Relaxed structures from a DFT study of an O vacancy near the interface of SiO2 on Si0.75Ge0.25(001) strained to Si

They can include metastable forms and reference structures, such as a clean host or a free molecule. Learned potentials proposed many of the starting structures, and made any amorphous part.

A periodic cell (Ge20H6O68Si113, charge +2), relaxed in r2SCAN:
207
Lattice="10.8886 0 0 0 10.8886 0 0.5327 0.1803 30.2467" pbc="T T T"
O 8.286 2.743 0.214
O 2.804 8.225 0.17
Si 1.661 7.127 0.627
Si 1.3 1.198 0.656
Si 7.227 1.595 0.748
Si 9.383 3.859 0.74
Si 4.464 4.162 0.67
Si 3.924 9.335 0.663
Si 9.136 9.058 0.827
Si 7.429 7.381 0.853
Si 2.852 5.458 1.858
Si 2.826 0.044 2.008
Si 0.076 2.672 2.017
Si 8.303 5.52 2.02
Si 0.101 8.193 2.03
Si 5.565 8.238 1.987
Si 5.686 2.776 2.09
Si 8.289 10.877 2.072
Si 4.215 1.413 3.344
Si 1.511 4.08 3.27
Si 4.202 6.811 3.293
Si 9.643 1.352 3.425
Si 6.99 4.157 3.434
Si 9.701 6.796 3.412
Si 1.469 9.567 3.373
Si 6.862 9.589 3.417
Si 2.865 2.778 4.708
Si 2.868 8.192 4.694
Si 8.297 8.205 4.724
Ge 5.515 0.042 4.811
Si 8.335 2.767 4.777
Ge 0.16 5.397 4.763
Ge 5.531 5.473 4.771
Ge 0.108 10.878 4.814
Ge 1.515 1.412 6.146
Ge 1.535 6.834 6.137
Ge 6.95 1.424 6.174
Si 4.184 4.094 6.154
Si 9.677 4.064 6.183
Ge 6.949 6.859 6.157
Si 4.164 9.518 6.156
Si 9.615 9.514 6.174
Si 5.554 2.774 7.549
Si 8.314 5.441 7.528
Si 11.005 8.175 7.527
Si 2.844 10.891 7.541
Si 11.019 2.734 7.576
Si 2.871 5.455 7.56
Si 5.547 8.207 7.55
Si 8.296 10.898 7.56
Si 4.19 1.397 8.869
Si 9.642 1.378 8.924
Si 1.518 4.077 8.903
Si 6.955 4.095 8.898
Si 4.209 6.838 8.918
Si 9.656 6.809 8.879
Si 1.482 9.523 8.887
Si 6.922 9.546 8.904
Si 8.298 8.169 10.236
Si 2.887 2.746 10.288
Si 8.299 2.753 10.306
Ge 5.58 5.447 10.305
Ge 11.007 5.418 10.281
Si 2.851 8.208 10.29
Ge 5.525 10.921 10.281
Ge 11 10.866 10.308
Ge 1.538 1.372 11.686
Ge 6.89 1.422 11.71
Si 4.227 4.074 11.7
Si 9.659 4.072 11.706
Ge 1.519 6.797 11.681
Ge 6.981 6.836 11.707
Si 9.601 9.481 11.652
Si 4.169 9.574 11.689
Si 10.941 8.11 13.018
Si 5.558 8.239 13.014
Si 8.221 10.825 13
Si 11.039 2.719 13.061
Si 2.919 5.436 13.082
Si 8.338 5.433 13.112
Si 5.538 2.785 13.179
Si 2.862 10.906 13.151
Si 9.599 1.292 14.259
Si 1.427 9.429 14.325
Si 1.563 4.054 14.409
Si 4.272 6.889 14.388
Si 6.883 9.525 14.445
Si 6.979 4.133 14.513
Si 9.653 6.806 14.501
Si 4.187 1.418 14.571
Si 10.899 10.752 15.59
Si 8.373 2.653 15.722
Si 2.811 8.163 15.721
Ge 11.102 5.421 15.808
Si 8.283 8.216 15.822
Ge 5.775 5.735 15.856
Ge 5.583 10.916 15.92
Si 3.03 2.972 15.959
O 1.075 0.916 16.261
Si 10.078 3.644 16.974
Si 4.213 4.598 17.097
Si 1.82 6.569 17.13
Si 3.968 9.611 17.115
Si 9.429 9.757 17.114
Si 7.301 1.155 17.172
Si 0.799 2.024 17.413
O 2.313 2.625 17.453
Ge 6.957 7.157 17.514
O 3.034 5.603 17.66
O 8.372 10.899 17.663
H 3.04 10.531 17.832
H 9.679 4.012 18.344
O 5.022 3.97 18.362
O 1.096 7.193 18.443
O 9.997 8.962 18.435
O 6.792 1.985 18.481
Si 5.362 8.544 18.613
O 11.133 1.212 18.7
Si 6.322 3.394 19.121
O 7.564 4.446 19.142
Si 10.639 7.671 19.186
O 9.587 6.426 19.26
Si 8.015 5.994 19.409
O 5.988 9.82 19.46
O 4.773 7.514 19.763
Si 10.904 1.275 20.292
O 5.846 3.132 20.632
O 9.329 1.21 20.72
O 11.091 8.159 20.664
O 0.664 2.653 20.79
Si 5.671 10.395 20.944
O 0.731 10.833 20.893
O 4.673 0.774 20.959
O 7.734 6.214 21.021
O 3.247 2.956 21.217
Si 4.702 2.322 21.434
Si 4.565 7.666 21.364
O 1.586 4.987 21.573
Si 11.001 9.499 21.561
O 7.062 10.876 21.593
Si 1.763 3.363 21.728
O 3.033 7.297 21.718
Si 8.619 0.262 21.834
O 4.967 9.185 21.782
O 9.422 9.745 21.859
O 5.487 6.632 22.205
Si 6.955 6.029 22.424
Si 2.3 6.092 22.505
O 0.924 9.268 22.943
O 5.175 2.453 22.98
O 6.942 4.515 23.023
O 1.448 2.836 23.222
O 8.755 0.957 23.287
O 3.431 5.261 23.32
O 1.264 6.728 23.583
O 7.644 6.979 23.599
Si 6.133 3.378 23.89
H 1.849 3.255 23.989
Si 0.704 8.156 24.075
O 9.979 8.025 24.269
O 7.083 2.358 24.735
Si 8.712 7.226 24.735
Si 8.131 1.116 24.75
O 5.198 4.196 24.937
Si 3.852 5.078 24.852
O 7.483 10.527 25.194
O 2.583 4.297 25.499
O 4.098 6.524 25.531
O 1.318 8.594 25.486
O 9.028 5.929 25.664
O 9.331 1.448 25.775
O 5.689 8.612 25.941
H 2.592 10.708 26.07
O 8.175 8.073 26.262
Si 7.016 9.45 26.295
O 0.717 2.698 26.503
Si 4.571 7.616 26.613
Si 2.109 9.438 26.62
Si 1.903 3.743 26.852
Si 10.159 2.1 27.01
Si 8.749 6.539 27.144
O 3.35 8.519 27.117
O 3.085 2.975 27.64
O 1.307 5.029 27.631
O 5.49 4.152 27.704
O 6.887 10.197 27.709
O 7.565 5.807 27.897
O 5.202 6.832 27.882
O 1.146 9.697 27.89
O 5.224 1.467 27.979
O 10.097 6.681 27.984
O 10.433 0.89 28.053
Si 4.567 2.927 28.273
Si 6.025 5.531 28.371
Si 6.069 0.295 28.74
Si 11.298 5.804 28.721
Si 11.072 10.543 28.867
O 1.38 6.793 29.536
O 9.919 9.568 29.459
O 10.584 4.703 29.647
O 5.067 10.227 29.561
O 7.15 1.034 29.669
H 7.688 7.397 29.652
H 2.39 2.165 29.798
O 4.418 3.217 29.861
O 5.914 5.372 29.979
O 0.952 0.185 30.183

A periodic cell (Ge20H6O68Si113, charge +1, net moment 1 μB), relaxed in r2SCAN:
207
Lattice="10.8886 0 0 0 10.8886 0 0.5327 0.1803 30.2467" pbc="T T T"
O 8.301 2.654 0.217
O 2.806 8.146 0.174
Si 1.272 1.129 0.671
Si 7.216 1.524 0.747
Si 4.351 4.114 0.662
Si 1.654 7.07 0.664
Si 3.934 9.259 0.657
Si 9.417 3.727 0.786
Si 7.441 7.307 0.801
Si 9.12 9.016 0.799
Si 2.807 5.401 1.905
Si 5.656 2.737 2.035
Si 8.325 5.453 1.98
Si 0.082 8.157 2.017
Si 5.571 8.151 1.963
Si 2.832 10.871 1.987
Si 0.071 2.564 2.088
Si 8.269 10.812 2.076
Si 4.206 1.369 3.327
Si 1.486 4.016 3.314
Si 4.202 6.75 3.302
Si 6.979 4.104 3.397
Si 9.691 6.747 3.4
Si 1.464 9.519 3.369
Si 6.85 9.512 3.411
Si 9.618 1.26 3.467
Si 2.867 2.722 4.713
Si 2.864 8.146 4.681
Si 8.291 8.15 4.717
Si 8.313 2.717 4.761
Ge 0.136 5.356 4.772
Ge 5.537 5.412 4.76
Ge 0.111 10.812 4.83
Ge 5.505 10.878 4.789
Ge 1.529 6.796 6.136
Ge 1.509 1.369 6.155
Ge 6.934 1.378 6.169
Si 4.182 4.047 6.158
Si 9.648 4.02 6.183
Ge 6.94 6.814 6.157
Si 4.151 9.479 6.153
Si 9.606 9.456 6.183
Si 5.55 2.731 7.544
Si 2.868 5.42 7.547
Si 8.302 5.405 7.525
Si 11.001 8.133 7.527
Si 5.541 8.172 7.535
Si 2.839 10.854 7.537
Si 8.291 10.861 7.547
Si 11.009 2.7 7.564
Si 9.634 1.347 8.922
Si 4.183 1.365 8.871
Si 1.507 4.049 8.898
Si 6.944 4.064 8.901
Si 4.201 6.811 8.914
Si 9.648 6.774 8.881
Si 1.473 9.493 8.89
Si 6.913 9.517 8.898
Si 8.295 8.148 10.222
Si 2.882 2.726 10.273
Si 8.298 2.732 10.293
Ge 5.572 5.425 10.295
Ge 11.003 5.392 10.272
Si 2.849 8.185 10.278
Ge 10.996 10.844 10.3
Ge 5.523 10.898 10.27
Si 9.594 9.461 11.649
Ge 1.532 1.362 11.684
Ge 6.886 1.409 11.702
Si 4.215 4.06 11.697
Si 9.653 4.054 11.705
Ge 1.511 6.781 11.675
Ge 6.975 6.823 11.7
Si 4.163 9.559 11.684
Si 10.939 8.096 13.009
Si 5.559 8.236 12.998
Si 8.225 10.823 12.983
Si 11.04 2.716 13.052
Si 2.908 5.426 13.072
Si 8.337 5.427 13.099
Si 2.86 10.9 13.139
Si 5.536 2.778 13.163
Si 9.604 1.288 14.253
Si 1.419 9.427 14.318
Si 1.551 4.056 14.418
Si 4.264 6.889 14.366
Si 6.881 9.538 14.428
Si 6.977 4.133 14.503
Si 9.651 6.798 14.502
Si 4.183 1.423 14.564
Si 10.899 10.754 15.586
Si 8.379 2.657 15.706
Si 2.811 8.165 15.705
Ge 11.094 5.417 15.831
Ge 5.764 5.743 15.829
Si 8.286 8.238 15.793
Ge 5.587 10.933 15.909
Si 3.021 2.972 15.955
O 1.078 0.892 16.294
Si 10.082 3.619 16.99
Si 4.205 4.61 17.077
Si 1.822 6.587 17.131
Si 3.958 9.634 17.091
Si 9.425 9.771 17.105
Si 7.306 1.177 17.164
Si 0.81 2.001 17.446
O 2.318 2.619 17.46
Ge 6.933 7.206 17.46
O 3.031 5.613 17.661
O 8.373 10.917 17.662
H 3.026 10.555 17.801
O 5.029 3.988 18.338
H 9.659 3.977 18.356
O 10.006 8.997 18.436
O 6.827 2.034 18.475
O 1.125 7.243 18.452
Si 5.36 8.6 18.592
O 11.189 1.189 18.759
Si 6.347 3.453 19.09
O 7.57 4.524 19.113
O 9.606 6.444 19.176
Si 10.647 7.698 19.173
Si 8.015 6.082 19.319
O 5.983 9.879 19.446
O 4.776 7.573 19.748
Si 10.942 1.225 20.349
O 5.891 3.229 20.613
O 11.041 8.144 20.684
O 9.364 1.166 20.774
O 0.711 2.596 20.864
O 7.711 6.437 20.896
Si 5.676 10.454 20.933
O 4.751 0.88 20.979
O 0.74 10.776 20.976
O 3.301 3.001 21.265
Si 4.545 7.753 21.341
Si 4.783 2.422 21.454
O 1.601 4.972 21.59
Si 10.988 9.445 21.64
O 7.083 10.838 21.614
O 3.034 7.291 21.684
O 4.861 9.295 21.736
Si 1.803 3.353 21.764
Si 8.627 0.25 21.9
O 9.426 9.731 21.99
O 5.525 6.828 22.228
Si 7.028 6.277 22.349
Si 2.359 6.072 22.495
O 7.001 4.752 22.89
O 5.311 2.606 22.982
O 0.888 9.164 23.023
O 8.728 0.981 23.339
O 1.514 2.848 23.275
O 3.514 5.242 23.28
O 7.795 7.191 23.474
O 1.398 6.667 23.648
Si 6.249 3.64 23.802
H 1.978 3.274 24.003
Si 0.8 8.06 24.187
O 7.347 2.809 24.636
O 10.154 7.745 24.555
Si 8.037 1.361 24.738
Si 3.907 5.126 24.83
Si 8.599 7.604 24.788
O 5.33 4.387 24.907
O 6.908 0.246 25.146
O 2.704 4.244 25.493
O 4.06 6.581 25.504
O 1.543 8.562 25.517
O 8.107 8.9 25.609
O 5.552 8.779 25.824
O 9.194 1.509 25.868
O 8.396 6.366 25.896
Si 6.815 9.789 26.041
Si 10.729 1.336 26.375
O 0.625 2.787 26.395
H 2.788 10.595 26.356
Si 4.678 7.621 26.566
Si 1.951 3.628 26.785
Si 2.248 9.295 26.776
O 3.449 8.337 27.316
Si 8.75 5.969 27.36
O 3.017 2.694 27.551
O 5.597 6.767 27.621
O 6.828 10.243 27.593
O 5.285 4.086 27.66
O 1.532 4.89 27.704
O 10.636 0.774 27.906
O 10.185 6.227 27.915
O 5.196 1.415 28.045
O 1.206 9.477 27.996
O 7.638 5.197 28.141
Si 4.45 2.82 28.281
Si 5.986 5.372 28.337
Si 6.074 0.23 28.732
Si 0.566 5.556 28.791
Si 11.116 10.437 28.852
O 9.893 9.539 29.426
O 1.372 6.685 29.576
H 7.738 7.299 29.574
O 5.101 10.124 29.552
O 7.168 0.943 29.668
O 10.747 4.448 29.693
H 2.292 2.126 29.804
O 4.259 3.195 29.843
O 5.712 5.367 29.923
O 0.921 11.011 30.188

A periodic cell (Ge20H6O68Si113, charge +1, net moment 1 μB), relaxed in r2SCAN:
207
Lattice="10.8886 0 0 0 10.8886 0 0.5327 0.1803 30.2467" pbc="T T T"
O 8.289 2.742 0.211
O 2.806 8.225 0.168
Si 1.665 7.128 0.641
Si 1.304 1.202 0.67
Si 4.463 4.162 0.689
Si 3.924 9.334 0.676
Si 7.23 1.597 0.759
Si 9.382 3.858 0.751
Si 9.142 9.059 0.836
Si 7.434 7.385 0.859
Si 2.852 5.458 1.866
Si 2.829 0.043 2.016
Si 0.074 2.671 2.025
Si 8.305 5.521 2.022
Si 0.104 8.192 2.036
Si 5.568 8.238 1.992
Si 5.689 2.775 2.097
Si 8.29 10.877 2.075
Si 1.511 4.08 3.282
Si 4.205 6.811 3.305
Si 9.642 1.35 3.437
Si 4.216 1.412 3.356
Si 6.992 4.16 3.445
Si 9.702 6.796 3.42
Si 1.47 9.567 3.386
Si 6.864 9.589 3.425
Si 2.867 2.778 4.71
Si 2.87 8.193 4.694
Si 8.299 8.206 4.723
Ge 5.517 0.039 4.815
Si 8.337 2.768 4.777
Ge 0.158 5.398 4.768
Ge 5.531 5.47 4.775
Ge 0.109 10.879 4.818
Ge 1.538 6.836 6.144
Ge 1.518 1.414 6.154
Ge 6.952 1.426 6.181
Si 4.183 4.092 6.165
Si 9.676 4.063 6.191
Ge 6.951 6.86 6.163
Si 4.164 9.516 6.165
Si 9.614 9.513 6.181
Si 5.556 2.772 7.547
Si 8.313 5.441 7.525
Si 5.549 8.206 7.547
Si 11.005 8.175 7.523
Si 2.844 10.891 7.538
Si 11.021 2.733 7.573
Si 2.87 5.455 7.557
Si 8.297 10.897 7.556
Si 4.191 1.395 8.872
Si 9.643 1.377 8.927
Si 1.516 4.078 8.906
Si 6.955 4.095 8.902
Si 4.209 6.838 8.921
Si 9.656 6.809 8.881
Si 1.481 9.524 8.889
Si 6.921 9.547 8.907
Si 8.299 8.171 10.227
Si 2.887 2.747 10.277
Si 8.3 2.753 10.296
Ge 5.579 5.445 10.296
Ge 11.005 5.417 10.274
Si 2.852 8.209 10.279
Ge 5.524 10.92 10.274
Ge 10.999 10.865 10.3
Ge 1.538 1.374 11.683
Ge 6.892 1.421 11.707
Si 4.225 4.073 11.698
Si 9.659 4.071 11.705
Ge 1.518 6.798 11.676
Ge 6.981 6.836 11.702
Si 9.6 9.48 11.65
Si 4.168 9.573 11.687
Si 11.039 2.72 13.047
Si 10.942 8.11 13.006
Si 5.559 8.238 13
Si 8.222 10.825 12.991
Si 2.918 5.438 13.069
Si 8.337 5.433 13.099
Si 2.861 10.906 13.139
Si 5.537 2.783 13.165
Si 9.603 1.291 14.253
Si 1.424 9.43 14.318
Si 1.562 4.056 14.4
Si 4.272 6.891 14.378
Si 6.881 9.524 14.435
Si 6.978 4.132 14.502
Si 9.652 6.807 14.491
Si 4.187 1.418 14.565
Si 10.898 10.751 15.581
Si 8.369 2.653 15.707
Si 2.81 8.163 15.71
Ge 11.1 5.422 15.795
Ge 5.772 5.731 15.842
Si 8.281 8.216 15.808
Si 3.028 2.973 15.944
Ge 5.582 10.916 15.909
O 1.077 0.9 16.274
Si 10.076 3.644 16.958
Si 4.21 4.597 17.083
Si 1.819 6.567 17.115
Si 3.968 9.609 17.108
Si 9.424 9.756 17.099
Si 7.3 1.154 17.157
Si 0.797 2.028 17.403
O 2.311 2.628 17.445
Ge 6.953 7.156 17.502
O 3.032 5.603 17.654
O 8.372 10.899 17.659
H 3.045 10.527 17.835
H 9.676 4.009 18.33
O 5.018 3.971 18.355
O 1.094 7.189 18.435
O 9.992 8.962 18.427
O 6.792 1.984 18.473
Si 5.362 8.541 18.603
O 11.134 1.232 18.705
Si 6.319 3.393 19.107
O 7.56 4.445 19.144
Si 10.636 7.67 19.171
O 9.585 6.425 19.259
Si 8.01 5.997 19.398
O 5.99 9.813 19.461
O 4.774 7.514 19.764
Si 10.899 1.28 20.292
O 5.843 3.129 20.622
O 9.324 1.212 20.723
O 11.088 8.158 20.652
O 0.657 2.651 20.815
Si 5.669 10.392 20.939
O 0.723 10.833 20.89
O 4.668 0.77 20.956
O 7.734 6.212 21.019
O 3.244 2.952 21.22
Si 4.703 2.32 21.426
Si 4.568 7.666 21.361
Si 10.993 9.495 21.548
O 1.588 4.985 21.583
O 7.056 10.881 21.597
Si 1.764 3.361 21.738
O 3.035 7.296 21.723
Si 8.615 0.26 21.832
O 4.967 9.185 21.785
O 9.413 9.739 21.848
O 5.489 6.634 22.208
Si 6.957 6.029 22.42
Si 2.302 6.093 22.511
O 0.913 9.265 22.933
O 5.177 2.45 22.973
O 6.941 4.515 23.023
O 1.461 2.84 23.237
O 8.76 0.945 23.29
O 3.433 5.264 23.329
O 1.263 6.731 23.586
O 7.648 6.975 23.601
Si 6.133 3.374 23.885
H 1.863 3.265 24.001
Si 0.7 8.16 24.073
O 9.977 8.025 24.278
O 7.085 2.353 24.726
Si 8.709 7.226 24.743
Si 8.135 1.111 24.753
O 5.196 4.184 24.936
Si 3.854 5.074 24.861
O 7.484 10.524 25.198
O 2.582 4.297 25.505
O 4.109 6.518 25.538
O 1.322 8.608 25.476
O 9.027 5.929 25.672
O 9.329 1.452 25.777
O 5.684 8.617 25.948
H 2.616 10.703 26.072
O 8.17 8.072 26.267
Si 7.013 9.453 26.304
O 0.711 2.704 26.513
Si 4.572 7.614 26.623
Si 2.111 9.441 26.622
Si 1.9 3.743 26.862
Si 10.157 2.099 27.016
O 3.342 8.507 27.119
Si 8.749 6.537 27.155
O 3.086 2.974 27.642
O 1.308 5.032 27.635
O 5.484 4.156 27.707
O 6.885 10.203 27.713
O 7.565 5.797 27.898
O 5.21 6.834 27.888
O 1.139 9.711 27.877
O 5.223 1.47 27.985
O 10.099 6.679 27.987
O 10.422 0.897 28.064
Si 4.565 2.929 28.284
Si 6.025 5.528 28.383
Si 11.301 5.803 28.735
Si 6.068 0.298 28.754
Si 11.072 10.55 28.873
O 1.382 6.794 29.542
O 9.927 9.568 29.462
O 10.584 4.696 29.646
O 5.066 10.226 29.567
O 7.153 1.041 29.671
H 7.696 7.406 29.654
H 2.394 2.174 29.815
O 4.417 3.222 29.867
O 5.916 5.369 29.986
O 0.966 0.191 30.175

A periodic cell (Ge20H6O68Si113, charge +1, net moment 1 μB), relaxed in r2SCAN:
207
Lattice="10.8886 0 0 0 10.8886 0 0.5327 0.1803 30.2467" pbc="T T T"
O 2.804 8.189 0.109
O 8.296 2.714 0.237
Si 1.677 7.058 0.563
Si 3.93 9.308 0.602
Si 1.377 1.253 0.731
Si 4.461 4.15 0.693
Si 7.243 1.562 0.782
Si 9.428 3.765 0.823
Si 7.48 7.348 0.776
Si 9.203 9.03 0.79
Si 2.83 5.408 1.857
Si 5.593 8.196 1.912
Si 8.343 5.499 1.993
Si 0.144 8.142 1.991
Si 2.869 10.89 2.01
Si 0.047 2.566 2.133
Si 5.712 2.769 2.097
Si 8.323 10.833 2.066
Si 4.244 1.391 3.348
Si 1.511 4.032 3.296
Si 4.224 6.775 3.258
Si 7.029 4.14 3.435
Si 9.725 6.771 3.399
Si 1.495 9.523 3.362
Si 6.877 9.532 3.384
Si 9.63 1.258 3.511
Si 2.886 2.743 4.712
Si 2.898 8.154 4.669
Si 8.314 8.17 4.706
Si 8.341 2.735 4.793
Ge 0.167 5.37 4.764
Ge 5.547 5.444 4.751
Ge 0.139 10.804 4.839
Ge 5.548 10.892 4.789
Ge 1.558 6.809 6.13
Si 4.183 9.489 6.143
Ge 1.534 1.379 6.152
Ge 6.955 1.393 6.184
Si 9.687 4.037 6.192
Si 4.202 4.067 6.155
Ge 6.962 6.831 6.15
Si 9.623 9.463 6.189
Si 5.563 2.745 7.546
Si 2.887 5.431 7.548
Si 8.322 5.416 7.521
Si 0.132 8.135 7.524
Si 5.564 8.184 7.535
Si 2.865 10.861 7.529
Si 0.147 2.707 7.568
Si 8.312 10.871 7.553
Si 4.2 1.37 8.872
Si 9.655 1.356 8.923
Si 1.53 4.057 8.9
Si 6.964 4.072 8.898
Si 4.221 6.82 8.912
Si 9.668 6.779 8.881
Si 1.494 9.5 8.88
Si 6.932 9.525 8.901
Si 8.311 8.151 10.22
Si 2.898 2.728 10.273
Si 8.313 2.736 10.293
Ge 5.59 5.429 10.29
Ge 11.017 5.393 10.274
Si 2.863 8.19 10.274
Ge 11.014 10.846 10.294
Ge 5.537 10.901 10.273
Si 9.608 9.467 11.642
Ge 1.546 1.361 11.679
Ge 6.9 1.411 11.704
Si 4.231 4.063 11.691
Si 9.667 4.056 11.707
Ge 1.523 6.787 11.675
Ge 6.99 6.823 11.697
Si 4.175 9.557 11.685
Si 11.051 2.709 13.048
Si 10.944 8.102 13.006
Si 5.567 8.225 12.998
Si 8.234 10.816 12.982
Si 2.924 5.427 13.065
Si 8.345 5.426 13.099
Si 2.869 10.898 13.136
Si 5.546 2.782 13.161
Si 9.612 1.283 14.247
Si 1.426 9.428 14.315
Si 1.569 4.052 14.403
Si 4.28 6.875 14.377
Si 6.887 9.524 14.426
Si 6.982 4.133 14.506
Si 9.65 6.804 14.497
Si 4.192 1.42 14.557
Si 10.901 10.75 15.585
Si 8.379 2.649 15.696
Si 2.817 8.157 15.694
Ge 11.104 5.419 15.798
Si 8.27 8.217 15.81
Si 3.04 2.974 15.947
Ge 5.774 5.73 15.86
Ge 5.593 10.925 15.895
O 1.07 0.896 16.295
Si 10.075 3.64 16.96
Si 4.218 4.591 17.109
Si 1.829 6.569 17.109
Si 3.955 9.636 17.072
Si 9.417 9.76 17.092
Si 7.305 1.167 17.155
Si 0.804 2.033 17.417
O 2.319 2.63 17.443
Ge 6.921 7.195 17.512
O 3.032 5.599 17.656
O 8.371 10.907 17.66
H 3.019 10.562 17.768
H 9.646 4 18.324
O 5.004 3.976 18.403
O 1.107 7.212 18.419
O 9.996 8.973 18.416
O 6.803 2.013 18.462
Si 5.308 8.593 18.607
O 11.167 1.267 18.745
Si 6.322 3.403 19.136
Si 10.634 7.667 19.143
O 7.542 4.481 19.169
O 9.591 6.416 19.178
Si 8.008 6.036 19.372
O 5.905 9.87 19.481
O 4.658 7.578 19.735
Si 10.951 1.273 20.333
O 11.056 8.131 20.638
O 5.89 3.091 20.653
O 9.374 1.239 20.764
O 0.761 2.602 20.899
O 0.742 10.792 20.89
O 7.764 6.35 20.969
Si 5.663 10.389 20.998
O 4.683 0.776 21.152
Si 4.531 7.655 21.348
O 3.342 2.986 21.402
Si 10.976 9.464 21.538
Si 4.8 2.339 21.567
O 7.082 10.878 21.578
O 1.625 4.961 21.677
Si 8.63 0.274 21.84
Si 1.827 3.344 21.842
O 3.01 7.301 21.777
O 4.996 9.146 21.819
O 9.409 9.749 21.846
O 5.452 6.55 22.078
Si 6.978 6.129 22.368
Si 2.312 6.096 22.596
O 7.065 4.604 22.934
O 0.861 9.208 22.934
O 5.362 2.528 23.09
O 8.747 0.959 23.304
O 1.503 2.832 23.346
O 3.443 5.311 23.45
O 7.515 7.104 23.554
O 1.261 6.712 23.667
Si 6.309 3.553 23.917
H 2.013 3.223 24.064
Si 0.559 8.103 24.059
O 9.877 7.9 24.222
Si 8.124 1.207 24.754
O 7.38 2.653 24.781
Si 8.482 7.39 24.807
O 5.378 4.425 24.939
Si 3.925 5.138 24.964
O 7.079 10.921 25.174
O 1.103 8.679 25.471
O 2.791 4.13 25.591
O 8.726 6.04 25.667
O 3.939 6.598 25.685
H 2.682 10.714 25.65
O 9.457 1.16 25.769
O 7.906 8.523 25.822
O 5.351 8.886 26.003
Si 6.793 9.645 26.152
O 0.857 2.431 26.415
Si 1.999 9.639 26.369
Si 4.371 7.787 26.709
Si 10.67 1.312 26.778
Si 2.019 3.519 26.868
Si 8.839 5.457 27.174
O 3.049 8.683 27.166
O 0.796 10.59 27.267
O 3.085 2.673 27.718
O 5.186 4.297 27.69
O 1.379 4.748 27.664
O 6.884 10.243 27.657
O 7.413 5.723 27.907
O 5.095 7.001 27.937
O 5.386 1.548 27.961
O 10.082 6.198 27.972
O 10.198 1.221 28.318
Si 4.578 2.909 28.302
Si 5.872 5.626 28.367
Si 6.109 0.297 28.728
Si 11.374 5.561 28.746
Si 11.013 10.804 28.887
O 10.114 9.601 29.412
O 1.42 6.684 29.451
O 5.024 10.258 29.499
H 7.775 7.32 29.578
O 7.183 0.943 29.73
O 10.836 4.476 29.796
O 4.503 3.151 29.891
O 1.226 0.288 29.954
O 5.782 5.434 29.976
H 2.45 2.431 30.057
